Relaxed structures: C2/c LuNbO4(010) on Ia-3 Lu2O3(100)

4 cells of LuNbO4(010) on 1 of Lu2O3(100), with [101] along [001]; the film is strained by +4.4% and −2.9% in the plane and +0.1% along its normal. The learned potential PET-MAD placed the film on the substrate, for up to three pairs of terminations. DFT then relaxed up to 6 Å on each side of the interface, with the rest of the substrate held and the rest of the film rigid, and the same atoms of each slab alone.

The interface (96 Lu, 32 Nb and 224 O atoms), relaxed in r2SCAN+rVV10:
352
Lattice="10.2395 0 0 0 10.2395 0 0 0 57.6" pbc="T T F"
O 6.517 3.846 6.792
O 8.832 6.405 6.79
Lu 7.676 5.127 7.932
Lu 5.659 2.553 8.025
Lu 9.704 7.688 8.028
Lu 2.559 0.004 8.418
O 3.798 1.747 8.813
O 1.325 8.504 8.813
O 6.686 1.093 9.102
O 9.054 3.707 9.086
O 6.299 6.54 9.083
O 8.674 9.147 9.1
O 1.27 1.055 9.593
O 6.228 3.75 9.631
O 9.127 6.491 9.629
O 3.849 9.192 9.593
Lu 7.818 2.479 10.325
Lu 7.538 7.766 10.323
Lu 5.226 0.359 10.434
Lu 10.132 9.886 10.434
Lu 2.593 2.447 10.519
Lu 2.527 7.798 10.52
Lu 9.99 4.841 10.551
Lu 5.369 5.402 10.551
O 9.189 1.201 11.516
O 3.978 3.891 11.47
O 1.143 6.353 11.47
O 6.17 9.043 11.516
O 3.575 1.12 11.799
O 1.203 3.571 11.766
O 3.92 6.671 11.765
O 1.545 9.122 11.799
O 6.389 1.565 11.946
O 8.62 3.979 11.88
O 6.742 6.266 11.879
O 8.974 8.679 11.946
Lu 7.679 0.001 12.728
Lu 2.561 5.123 12.657
Lu 4.814 2.562 13.037
Lu 9.9 2.554 13.045
Lu 0.304 7.681 13.037
Lu 5.458 7.688 13.044
Lu 2.559 0 13.392
Lu 7.678 5.121 13.432
O 1.23 1.562 14.18
O 6.349 3.558 14.18
O 9.01 6.682 14.18
O 3.89 8.678 14.18
O 8.678 1.11 14.3
O 3.558 4.01 14.3
O 1.562 6.229 14.3
O 6.682 9.13 14.3
O 4.01 1.23 14.632
O 9.13 3.89 14.632
O 6.229 6.349 14.632
O 1.11 9.01 14.632
Lu 0 0.339 15.63
Lu 2.56 2.56 15.63
Lu 7.68 2.56 15.63
Lu 5.12 4.78 15.63
Lu 0 5.459 15.63
Lu 2.56 7.68 15.63
Lu 7.68 7.68 15.63
Lu 5.12 9.9 15.63
O 6.229 1.23 16.628
O 1.11 3.89 16.628
O 4.01 6.349 16.628
O 9.13 9.01 16.628
O 1.562 1.11 16.96
O 6.682 4.01 16.96
O 8.678 6.229 16.96
O 3.558 9.13 16.96
O 9.01 1.562 17.08
O 3.89 3.558 17.08
O 1.23 6.682 17.08
O 6.349 8.678 17.08
Lu 7.68 0 17.85
Lu 2.56 5.12 17.85
Lu 0.339 2.56 18.19
Lu 5.459 2.56 18.19
Lu 4.78 7.68 18.19
Lu 9.9 7.68 18.19
Lu 2.56 0 18.529
Lu 7.68 5.12 18.529
O 3.89 1.562 19.3
O 9.01 3.558 19.3
O 6.349 6.682 19.3
O 1.23 8.678 19.3
O 6.682 1.11 19.42
O 1.562 4.01 19.42
O 3.558 6.229 19.42
O 8.678 9.13 19.42
O 1.11 1.23 19.752
O 6.229 3.89 19.752
O 9.13 6.349 19.752
O 4.01 9.01 19.752
Lu 5.12 0.339 20.75
Lu 2.56 2.56 20.75
Lu 7.68 2.56 20.75
Lu 0 4.78 20.75
Lu 5.12 5.459 20.75
Lu 2.56 7.68 20.75
Lu 7.68 7.68 20.75
Lu 0 9.9 20.75
O 9.13 1.23 21.748
O 4.01 3.89 21.748
O 1.11 6.349 21.748
O 6.229 9.01 21.748
O 3.558 1.11 22.08
O 8.678 4.01 22.08
O 6.682 6.229 22.08
O 1.562 9.13 22.08
O 6.349 1.562 22.2
O 1.23 3.558 22.2
O 3.89 6.682 22.2
O 9.01 8.678 22.2
Lu 7.679 0.001 22.943
Lu 2.56 5.119 22.912
Lu 4.764 2.541 23.319
Lu 9.922 2.56 23.318
Lu 0.358 7.697 23.318
Lu 5.437 7.679 23.317
Lu 7.68 5.118 23.72
Lu 2.561 10.238 23.654
O 1.244 1.563 24.402
O 3.877 8.675 24.405
O 8.692 1.105 24.514
O 3.493 3.981 24.465
O 1.629 6.257 24.466
O 6.666 9.136 24.512
O 6.314 3.576 24.582
O 9.048 6.659 24.577
O 4.026 1.212 24.854
O 9.108 3.879 24.904
O 6.253 6.359 24.901
O 1.097 9.025 24.853
Lu 7.691 2.376 25.802
Lu 4.878 4.811 25.77
Lu 0.244 5.426 25.771
Lu 7.675 7.864 25.788
Lu 0.054 0.331 25.902
Lu 5.069 9.907 25.905
Lu 2.611 2.483 25.978
Lu 2.511 7.756 25.981
O 6.408 1.043 26.745
O 8.961 9.187 26.739
O 1.139 3.865 26.863
O 3.981 6.37 26.862
O 1.463 1.187 27.196
O 3.887 3.676 27.192
O 1.235 6.561 27.194
O 3.667 9.044 27.202
O 8.92 1.677 27.412
O 6.45 8.549 27.41
Lu 2.561 5.118 28.139
Lu 7.685 10.231 28.056
Lu 0.351 2.528 28.344
Lu 4.781 7.698 28.341
O 1.505 3.854 29.629
O 3.632 6.365 29.629
O 6.496 1.009 29.921
O 9.113 3.752 29.884
O 6.267 6.466 29.886
O 8.881 9.209 29.918
O 0.748 1.172 30.044
O 4.391 9.047 30.046
O 4.249 3.806 30.129
O 0.893 6.411 30.129
Nb 0.097 4.94 30.833
Nb 5.043 5.278 30.834
Nb 5.286 0.074 31.028
Nb 10.092 10.144 31.025
Lu 7.652 2.629 31.079
Lu 2.51 2.676 31.092
Lu 2.633 7.545 31.094
Lu 7.727 7.59 31.079
O 3.816 1.018 31.777
O 6.418 4.222 31.797
O 8.96 5.996 31.792
O 1.324 9.203 31.777
O 8.86 0.997 31.948
O 6.52 9.222 31.95
O 1.214 4.117 32.159
O 3.927 6.103 32.158
O 6.334 1.553 32.606
O 9.047 8.666 32.605
O 1.276 1.55 32.685
O 3.732 3.484 32.748
O 8.897 3.469 32.697
O 1.411 6.74 32.75
O 6.486 6.752 32.703
O 3.868 8.673 32.685
Nb 5.081 2.568 33.619
Lu 7.691 5.11 33.575
Nb 0.062 7.655 33.62
Lu 2.571 10.231 33.592
Nb 0.019 2.569 33.651
Lu 2.571 5.111 33.711
Nb 5.124 7.653 33.653
Lu 7.691 10.23 33.655
O 4.202 1.229 34.584
O 9.335 1.245 34.617
O 6.045 3.858 34.57
O 9.34 6.361 34.565
O 0.943 8.991 34.588
O 6.05 8.974 34.622
O 0.937 3.816 34.705
O 4.208 6.404 34.703
O 1.674 1.238 35.335
O 6.794 1.238 35.335
O 3.47 3.863 35.333
O 8.59 3.863 35.333
O 1.674 6.357 35.335
O 6.794 6.357 35.335
O 3.47 8.983 35.333
O 8.59 8.983 35.333
Nb 2.572 2.552 36.319
Nb 7.691 2.552 36.319
Lu 0.013 5.11 36.313
Lu 5.132 5.11 36.313
Nb 2.572 7.672 36.319
Nb 7.691 7.672 36.319
Lu 0.013 10.23 36.313
Lu 5.132 10.23 36.313
O 3.884 1.645 37.295
O 9.004 1.645 37.295
O 1.266 3.462 37.301
O 6.386 3.462 37.301
O 3.884 6.765 37.295
O 9.004 6.765 37.295
O 1.266 8.582 37.301
O 6.386 8.582 37.301
O 1.267 0.902 38.014
O 6.386 0.902 38.014
O 3.882 4.204 38.016
O 9.002 4.204 38.016
O 1.267 6.022 38.014
O 6.386 6.022 38.014
O 3.882 9.324 38.016
O 9.002 9.324 38.016
Lu 0.013 2.551 39.001
Lu 5.132 2.551 39.001
Nb 2.571 5.109 38.995
Nb 7.69 5.109 38.995
Lu 0.013 7.671 39.001
Lu 5.132 7.671 39.001
Nb 2.571 10.229 38.995
Nb 7.69 10.229 38.995
O 3.47 1.3 39.981
O 8.59 1.3 39.981
O 1.674 3.796 39.979
O 6.794 3.796 39.979
O 3.47 6.42 39.981
O 8.59 6.42 39.981
O 1.674 8.916 39.979
O 6.794 8.916 39.979
O 0.91 1.303 40.693
O 6.03 1.303 40.693
O 4.234 3.798 40.696
O 9.354 3.798 40.696
O 0.91 6.423 40.693
O 6.03 6.423 40.693
O 4.234 8.917 40.696
O 9.354 8.917 40.696
Lu 2.572 2.55 41.674
Lu 7.692 2.55 41.674
Nb 0.012 5.112 41.679
Nb 5.132 5.112 41.679
Lu 2.572 7.67 41.674
Lu 7.692 7.67 41.674
Nb 0.012 10.232 41.679
Nb 5.132 10.232 41.679
O 3.826 0.903 42.662
O 8.945 0.903 42.662
O 1.324 4.205 42.656
O 6.444 4.205 42.656
O 3.826 6.022 42.662
O 8.945 6.022 42.662
O 1.324 9.325 42.656
O 6.444 9.325 42.656
O 1.322 1.644 43.376
O 6.442 1.644 43.376
O 3.827 3.462 43.374
O 8.946 3.462 43.374
O 1.322 6.764 43.376
O 6.442 6.764 43.376
O 3.827 8.582 43.374
O 8.946 8.582 43.374
Nb 0.011 2.549 44.356
Nb 5.13 2.549 44.356
Lu 2.572 5.111 44.362
Lu 7.692 5.111 44.362
Nb 0.011 7.669 44.356
Nb 5.13 7.669 44.356
Lu 2.572 10.231 44.362
Lu 7.692 10.231 44.362
O 4.234 1.236 45.34
O 9.354 1.236 45.34
O 0.91 3.86 45.342
O 6.03 3.86 45.342
O 4.234 6.356 45.34
O 9.354 6.356 45.34
O 0.91 8.98 45.342
O 6.03 8.98 45.342
O 1.649 1.257 46.088
O 6.769 1.257 46.088
O 3.494 3.839 46.083
O 8.614 3.839 46.083
O 1.649 6.377 46.088
O 6.769 6.377 46.088
O 3.494 8.959 46.083
O 8.614 8.959 46.083
Nb 2.57 2.552 47.081
Nb 7.69 2.552 47.081
Lu 0.01 5.109 47.059
Lu 5.129 5.109 47.059
Nb 2.57 7.671 47.081
Nb 7.69 7.671 47.081
Lu 0.01 10.229 47.059
Lu 5.129 10.229 47.059
O 3.85 1.549 48.015
O 8.97 1.549 48.015
O 1.29 3.551 48.019
O 6.41 3.551 48.019
O 3.85 6.668 48.015
O 8.97 6.668 48.015
O 1.29 8.671 48.019
O 6.41 8.671 48.019
O 1.25 1.029 48.812
O 6.37 1.029 48.812
O 3.885 4.064 48.812
O 9.005 4.064 48.812
O 1.25 6.149 48.812
O 6.37 6.149 48.812
O 3.885 9.184 48.812
O 9.005 9.184 48.812
Lu 0.008 2.548 49.698
Lu 5.127 2.548 49.698
Nb 2.564 5.104 49.726
Nb 7.684 5.104 49.726
Lu 0.008 7.667 49.698
Lu 5.127 7.667 49.698
Nb 2.564 10.223 49.726
Nb 7.684 10.223 49.726
O 3.61 1.161 50.676
O 8.729 1.161 50.676
O 1.516 3.931 50.681
O 6.636 3.931 50.681
O 3.61 6.28 50.676
O 8.729 6.28 50.676
O 1.516 9.051 50.681
O 6.636 9.051 50.681

The strained slab of C2/c LuNbO4(010) alone (32 Lu, 32 Nb and 128 O atoms), relaxed in r2SCAN+rVV10:
192
Lattice="10.2395 0 0 0 10.2395 0 0 0 34.56" pbc="T T F"
O 1.063 1.163 7.001
O 6.182 1.162 7.001
O 4.097 3.93 7.001
O 9.215 3.929 7
O 1.062 6.282 7.001
O 6.183 6.283 7.001
O 4.096 9.049 7
O 9.216 9.05 7.001
Nb 0.018 5.106 7.948
Nb 5.139 5.107 7.948
Nb 0.02 10.227 7.948
Nb 5.138 10.225 7.948
Lu 2.58 2.548 7.989
Lu 7.698 2.547 7.989
Lu 2.579 7.666 7.989
Lu 7.699 7.667 7.989
O 3.809 1.032 8.851
O 8.929 1.032 8.851
O 1.349 4.062 8.853
O 6.469 4.062 8.853
O 3.809 6.152 8.851
O 8.929 6.152 8.851
O 1.349 9.182 8.853
O 6.469 9.181 8.853
O 1.303 1.545 9.634
O 6.423 1.546 9.634
O 3.857 3.55 9.634
O 8.977 3.55 9.633
O 1.303 6.665 9.634
O 6.422 6.665 9.634
O 3.857 8.67 9.633
O 8.977 8.669 9.634
Nb 0.02 2.548 10.574
Nb 5.14 2.548 10.574
Lu 2.58 5.108 10.58
Lu 7.7 5.108 10.58
Nb 0.02 7.668 10.574
Nb 5.14 7.668 10.574
Lu 2.58 10.228 10.58
Lu 7.7 10.228 10.58
O 4.214 1.247 11.554
O 9.334 1.248 11.554
O 0.948 3.847 11.557
O 6.068 3.847 11.558
O 4.214 6.367 11.554
O 9.334 6.367 11.554
O 0.948 8.966 11.558
O 6.068 8.966 11.557
O 1.683 1.236 12.277
O 6.803 1.236 12.277
O 3.478 3.861 12.275
O 8.598 3.861 12.275
O 1.683 6.355 12.277
O 6.803 6.355 12.277
O 3.478 8.98 12.275
O 8.598 8.98 12.275
Nb 2.58 2.55 13.262
Nb 7.7 2.55 13.262
Lu 0.021 5.107 13.256
Lu 5.141 5.107 13.256
Nb 2.58 7.67 13.262
Nb 7.7 7.67 13.262
Lu 0.021 10.227 13.256
Lu 5.141 10.227 13.256
O 3.893 1.643 14.238
O 9.012 1.643 14.238
O 1.274 3.46 14.244
O 6.394 3.46 14.244
O 3.893 6.763 14.238
O 9.012 6.763 14.238
O 1.274 8.58 14.244
O 6.394 8.58 14.244
O 1.275 0.9 14.956
O 6.395 0.9 14.956
O 3.891 4.202 14.958
O 9.01 4.202 14.958
O 1.275 6.019 14.956
O 6.395 6.019 14.956
O 3.891 9.322 14.958
O 9.01 9.322 14.958
Lu 0.021 2.549 15.944
Lu 5.141 2.549 15.944
Nb 2.579 5.107 15.938
Nb 7.699 5.107 15.938
Lu 0.021 7.669 15.944
Lu 5.141 7.669 15.944
Nb 2.579 10.226 15.938
Nb 7.699 10.226 15.938
O 3.478 1.298 16.924
O 8.598 1.298 16.924
O 1.683 3.794 16.922
O 6.802 3.794 16.922
O 3.478 6.418 16.924
O 8.598 6.418 16.924
O 1.683 8.914 16.922
O 6.802 8.914 16.922
O 0.918 1.301 17.636
O 6.038 1.301 17.636
O 4.243 3.795 17.638
O 9.362 3.795 17.638
O 0.918 6.421 17.636
O 6.038 6.421 17.636
O 4.243 8.915 17.638
O 9.362 8.915 17.638
Lu 2.581 2.548 18.616
Lu 7.7 2.548 18.616
Nb 0.02 5.11 18.622
Nb 5.14 5.11 18.622
Lu 2.581 7.667 18.616
Lu 7.7 7.667 18.616
Nb 0.02 10.23 18.622
Nb 5.14 10.23 18.622
O 3.834 0.9 19.605
O 8.954 0.9 19.605
O 1.333 4.203 19.599
O 6.452 4.203 19.599
O 3.834 6.02 19.605
O 8.954 6.02 19.605
O 1.333 9.322 19.599
O 6.452 9.322 19.599
O 1.331 1.642 20.319
O 6.45 1.642 20.319
O 3.835 3.459 20.317
O 8.955 3.459 20.317
O 1.331 6.762 20.319
O 6.45 6.762 20.319
O 3.835 8.579 20.317
O 8.955 8.579 20.317
Nb 0.019 2.547 21.299
Nb 5.139 2.547 21.299
Lu 2.581 5.109 21.304
Lu 7.7 5.109 21.304
Nb 0.019 7.667 21.299
Nb 5.139 7.667 21.299
Lu 2.581 10.229 21.304
Lu 7.7 10.229 21.304
O 4.242 1.234 22.283
O 9.362 1.234 22.283
O 0.919 3.858 22.285
O 6.038 3.858 22.285
O 4.242 6.354 22.283
O 9.362 6.354 22.283
O 0.919 8.977 22.285
O 6.038 8.977 22.285
O 1.657 1.255 23.03
O 6.777 1.255 23.03
O 3.503 3.837 23.026
O 8.622 3.837 23.026
O 1.657 6.375 23.03
O 6.777 6.375 23.03
O 3.503 8.957 23.026
O 8.622 8.957 23.026
Nb 2.579 2.549 24.024
Nb 7.698 2.549 24.024
Lu 0.018 5.107 24.002
Lu 5.138 5.107 24.002
Nb 2.579 7.669 24.024
Nb 7.698 7.669 24.024
Lu 0.018 10.227 24.002
Lu 5.138 10.227 24.002
O 3.858 1.546 24.958
O 8.978 1.546 24.958
O 1.298 3.549 24.962
O 6.418 3.549 24.962
O 3.858 6.666 24.958
O 8.978 6.666 24.958
O 1.298 8.668 24.962
O 6.418 8.668 24.962
O 1.258 1.027 25.755
O 6.378 1.027 25.755
O 3.893 4.062 25.755
O 9.013 4.062 25.755
O 1.258 6.146 25.755
O 6.378 6.146 25.755
O 3.893 9.182 25.755
O 9.013 9.182 25.755
Lu 0.016 2.545 26.64
Lu 5.136 2.545 26.64
Lu 0.016 7.665 26.64
Lu 5.136 7.665 26.64
Nb 2.573 5.101 26.668
Nb 7.692 5.101 26.668
Nb 2.573 10.221 26.668
Nb 7.692 10.221 26.668
O 3.618 1.158 27.618
O 8.738 1.158 27.618
O 1.524 3.929 27.623
O 6.644 3.929 27.623
O 3.618 6.278 27.618
O 8.738 6.278 27.618
O 1.524 9.049 27.623
O 6.644 9.049 27.623

The interface (96 Lu, 32 Nb and 224 O atoms), relaxed in r2SCAN+rVV10:
352
Lattice="10.2395 0 0 0 10.2395 0 0 0 57.6" pbc="T T F"
O 8.641 6.395 6.823
Lu 4.771 7.437 8.029
Lu 9.754 7.615 8.03
Lu 7.916 5.096 8.279
Lu 2.535 0.127 8.365
O 1.357 8.552 8.761
O 3.85 1.578 8.999
O 9.248 3.618 9.038
O 6.37 6.756 8.979
O 3.634 6.191 9.087
O 4.071 9.027 9.123
O 8.786 9.011 9.113
O 6.956 0.855 9.251
O 6.459 3.995 9.468
O 1.242 1.13 9.56
O 9.104 6.34 9.595
Lu 7.758 2.461 10.213
Lu 5.287 0.431 10.254
Lu 5.215 5.334 10.442
Lu 2.547 7.615 10.428
Lu 10.178 9.929 10.433
Lu 2.668 2.428 10.524
Lu 7.63 7.798 10.468
Lu 10.121 4.731 10.579
O 1.131 6.339 11.434
O 9.194 1.216 11.518
O 4.031 3.875 11.486
O 6.14 9.032 11.48
O 1.57 9.105 11.741
O 3.576 1.097 11.816
O 1.256 3.55 11.811
O 6.685 6.244 11.801
O 6.373 1.624 11.888
O 8.688 4.011 11.862
O 3.877 6.683 11.903
O 8.98 8.693 11.952
Lu 7.64 0.053 12.682
Lu 2.584 5.116 12.694
Lu 4.822 2.536 13.034
Lu 9.899 2.548 13.041
Lu 0.331 7.689 13.025
Lu 5.445 7.681 13.024
Lu 7.667 5.125 13.38
Lu 2.564 10.225 13.361
O 1.23 1.562 14.166
O 6.349 3.558 14.166
O 9.01 6.682 14.166
O 3.89 8.678 14.166
O 8.678 1.11 14.286
O 3.558 4.01 14.286
O 1.562 6.229 14.286
O 6.682 9.13 14.286
O 4.01 1.23 14.619
O 9.13 3.89 14.619
O 6.229 6.349 14.619
O 1.11 9.01 14.619
Lu 0 0.339 15.617
Lu 2.56 2.56 15.617
Lu 7.68 2.56 15.617
Lu 5.12 4.78 15.617
Lu 0 5.459 15.617
Lu 2.56 7.68 15.617
Lu 7.68 7.68 15.617
Lu 5.12 9.9 15.617
O 6.229 1.23 16.614
O 1.11 3.89 16.614
O 4.01 6.349 16.614
O 9.13 9.01 16.614
O 1.562 1.11 16.947
O 6.682 4.01 16.947
O 8.678 6.229 16.947
O 3.558 9.13 16.947
O 9.01 1.562 17.067
O 3.89 3.558 17.067
O 1.23 6.682 17.067
O 6.349 8.678 17.067
Lu 7.68 0 17.837
Lu 2.56 5.12 17.837
Lu 0.339 2.56 18.176
Lu 5.459 2.56 18.176
Lu 4.78 7.68 18.176
Lu 9.9 7.68 18.176
Lu 2.56 0 18.516
Lu 7.68 5.12 18.516
O 3.89 1.562 19.286
O 9.01 3.558 19.286
O 6.349 6.682 19.286
O 1.23 8.678 19.286
O 6.682 1.11 19.406
O 1.562 4.01 19.406
O 3.558 6.229 19.406
O 8.678 9.13 19.406
O 1.11 1.23 19.738
O 6.229 3.89 19.738
O 9.13 6.349 19.738
O 4.01 9.01 19.738
Lu 5.12 0.339 20.736
Lu 2.56 2.56 20.736
Lu 7.68 2.56 20.736
Lu 0 4.78 20.736
Lu 5.12 5.459 20.736
Lu 2.56 7.68 20.736
Lu 7.68 7.68 20.736
Lu 0 9.9 20.736
O 9.13 1.23 21.734
O 4.01 3.89 21.734
O 1.11 6.349 21.734
O 6.229 9.01 21.734
O 3.558 1.11 22.066
O 8.678 4.01 22.066
O 6.682 6.229 22.066
O 1.562 9.13 22.066
O 6.349 1.562 22.187
O 1.23 3.558 22.187
O 3.89 6.682 22.187
O 9.01 8.678 22.187
Lu 2.574 5.118 22.936
Lu 7.666 0.009 22.963
Lu 4.782 2.55 23.304
Lu 9.896 2.559 23.284
Lu 0.346 7.694 23.287
Lu 5.427 7.693 23.303
Lu 2.602 10.197 23.637
Lu 7.666 5.135 23.652
O 1.246 1.534 24.321
O 6.351 3.576 24.415
O 3.55 3.996 24.515
O 1.567 6.237 24.453
O 8.993 6.692 24.54
O 3.881 8.635 24.451
O 6.651 9.137 24.516
O 8.664 1.147 24.552
O 1.088 9.013 24.805
O 4.048 1.208 24.858
O 9.121 3.897 24.879
O 6.218 6.362 24.855
Lu 0.137 5.493 25.705
Lu 0.038 0.294 25.786
Lu 2.569 2.474 25.793
Lu 7.669 2.597 25.849
Lu 5.06 4.855 25.848
Lu 7.572 7.839 25.814
Lu 2.514 7.797 26.042
Lu 4.982 9.81 26.048
O 8.97 9.177 26.697
O 1.144 3.934 26.801
O 3.808 6.228 26.817
O 6.249 1.187 26.927
O 1.379 1.248 27.084
O 3.351 9.3 27.134
O 6.589 3.995 27.193
O 1.058 6.612 27.208
O 3.818 3.442 27.298
O 6.421 8.688 27.358
O 8.84 1.765 27.583
Lu 2.429 5.208 27.929
Lu 7.718 10.162 27.975
Lu 0.401 2.562 28.229
Lu 5.47 2.674 28.175
O 1.738 3.831 29.59
O 9.084 9.237 29.837
O 6.524 1.241 29.879
O 9.426 3.92 29.934
O 0.971 1.226 29.974
O 4.713 3.859 30.003
O 6.614 6.274 29.964
O 1.617 6.387 29.966
O 4.562 9.13 30.023
Nb 0.531 5.044 30.725
Lu 2.967 7.833 30.88
Nb 0.101 10.171 30.884
Nb 5.478 0.074 30.996
Lu 8.053 2.643 30.997
Lu 2.805 2.767 31.036
Nb 5.567 5.204 30.971
Lu 8.017 7.634 30.952
O 4.078 1.118 31.745
O 9.412 6.161 31.666
O 4.181 6.257 31.735
O 1.606 9.289 31.684
O 9.156 1.037 31.86
O 6.826 4.124 31.931
O 6.787 9.213 31.885
O 1.577 4.236 32.107
O 9.338 8.74 32.515
O 6.67 1.581 32.579
O 1.624 1.684 32.617
O 4.186 3.685 32.609
O 6.769 6.703 32.59
O 1.806 6.894 32.631
O 4.201 8.806 32.607
O 9.272 3.541 32.65
Lu 2.907 0.128 33.528
Nb 5.488 2.692 33.545
Lu 8.102 5.197 33.541
Nb 0.426 7.773 33.483
Nb 5.515 7.805 33.515
Lu 8.048 0.084 33.567
Nb 0.393 2.691 33.612
Lu 2.929 5.256 33.588
O 4.557 1.377 34.503
O 9.693 1.355 34.545
O 4.59 6.508 34.497
O 9.727 6.473 34.462
O 1.287 9.111 34.482
O 6.42 9.071 34.546
O 1.323 3.957 34.638
O 6.434 3.957 34.552
O 2.043 1.364 35.249
O 7.162 1.364 35.249
O 3.838 3.989 35.247
O 8.958 3.989 35.247
O 2.043 6.483 35.249
O 7.162 6.483 35.249
O 3.838 9.108 35.247
O 8.958 9.108 35.247
Lu 0.381 0.116 36.227
Lu 5.501 0.116 36.227
Nb 2.94 2.678 36.233
Nb 8.06 2.678 36.233
Lu 0.381 5.236 36.227
Lu 5.501 5.236 36.227
Nb 2.94 7.798 36.233
Nb 8.06 7.798 36.233
O 4.253 1.771 37.21
O 9.372 1.771 37.21
O 1.634 3.588 37.216
O 6.754 3.588 37.216
O 4.253 6.891 37.21
O 9.372 6.891 37.21
O 1.634 8.708 37.216
O 6.754 8.708 37.216
O 1.635 1.028 37.928
O 6.755 1.028 37.928
O 4.251 4.33 37.93
O 9.37 4.33 37.93
O 1.635 6.147 37.928
O 6.755 6.147 37.928
O 4.251 9.45 37.93
O 9.37 9.45 37.93
Nb 2.939 0.115 38.91
Nb 8.059 0.115 38.91
Lu 0.381 2.677 38.915
Lu 5.501 2.677 38.915
Nb 2.939 5.235 38.91
Nb 8.059 5.235 38.91
Lu 0.381 7.797 38.915
Lu 5.501 7.797 38.915
O 3.839 1.426 39.895
O 8.958 1.426 39.895
O 2.043 3.922 39.893
O 7.162 3.922 39.893
O 3.839 6.546 39.895
O 8.958 6.546 39.895
O 2.043 9.042 39.893
O 7.162 9.042 39.893
O 1.278 1.429 40.607
O 6.398 1.429 40.607
O 4.603 3.923 40.61
O 9.722 3.923 40.61
O 1.278 6.549 40.607
O 6.398 6.549 40.607
O 4.603 9.043 40.61
O 9.722 9.043 40.61
Nb 0.38 0.118 41.594
Nb 5.5 0.118 41.594
Lu 2.941 2.676 41.588
Lu 8.06 2.676 41.588
Nb 0.38 5.238 41.594
Nb 5.5 5.238 41.594
Lu 2.941 7.795 41.588
Lu 8.06 7.795 41.588
O 4.194 1.028 42.576
O 9.314 1.028 42.576
O 1.693 4.331 42.57
O 6.812 4.331 42.57
O 4.194 6.148 42.576
O 9.314 6.148 42.576
O 1.693 9.451 42.57
O 6.812 9.451 42.57
O 1.691 1.77 43.29
O 6.811 1.77 43.29
O 4.195 3.588 43.288
O 9.315 3.588 43.288
O 1.691 6.89 43.29
O 6.811 6.89 43.29
O 4.195 8.707 43.288
O 9.315 8.707 43.288
Lu 2.941 0.117 44.276
Lu 8.06 0.117 44.276
Nb 0.379 2.675 44.27
Nb 5.499 2.675 44.27
Lu 2.941 5.237 44.276
Lu 8.06 5.237 44.276
Nb 0.379 7.795 44.27
Nb 5.499 7.795 44.27
O 4.603 1.362 45.254
O 9.722 1.362 45.254
O 1.279 3.986 45.256
O 6.398 3.986 45.256
O 4.603 6.482 45.254
O 9.722 6.482 45.254
O 1.279 9.105 45.256
O 6.398 9.105 45.256
O 2.017 1.383 46.002
O 7.137 1.383 46.002
O 3.863 3.965 45.998
O 8.982 3.965 45.998
O 2.017 6.503 46.002
O 7.137 6.503 46.002
O 3.863 9.085 45.998
O 8.982 9.085 45.998
Lu 0.378 0.115 46.974
Lu 5.498 0.115 46.974
Nb 2.939 2.678 46.995
Nb 8.058 2.678 46.995
Lu 0.378 5.235 46.974
Lu 5.498 5.235 46.974
Nb 2.939 7.797 46.995
Nb 8.058 7.797 46.995
O 4.218 1.674 47.929
O 9.338 1.674 47.929
O 1.658 3.677 47.934
O 6.778 3.677 47.934
O 4.218 6.794 47.929
O 9.338 6.794 47.929
O 1.658 8.796 47.934
O 6.778 8.796 47.934
O 1.618 1.155 48.726
O 6.738 1.155 48.726
O 4.253 4.19 48.726
O 9.373 4.19 48.726
O 1.618 6.274 48.726
O 6.738 6.274 48.726
O 4.253 9.31 48.726
O 9.373 9.31 48.726
Nb 2.933 0.11 49.64
Nb 8.052 0.11 49.64
Lu 0.376 2.673 49.612
Lu 5.496 2.673 49.612
Nb 2.933 5.23 49.64
Nb 8.052 5.23 49.64
Lu 0.376 7.793 49.612
Lu 5.496 7.793 49.612
O 3.978 1.286 50.59
O 9.098 1.286 50.59
O 1.884 4.057 50.595
O 7.004 4.057 50.595
O 3.978 6.406 50.59
O 9.098 6.406 50.59
O 1.884 9.177 50.595
O 7.004 9.177 50.595
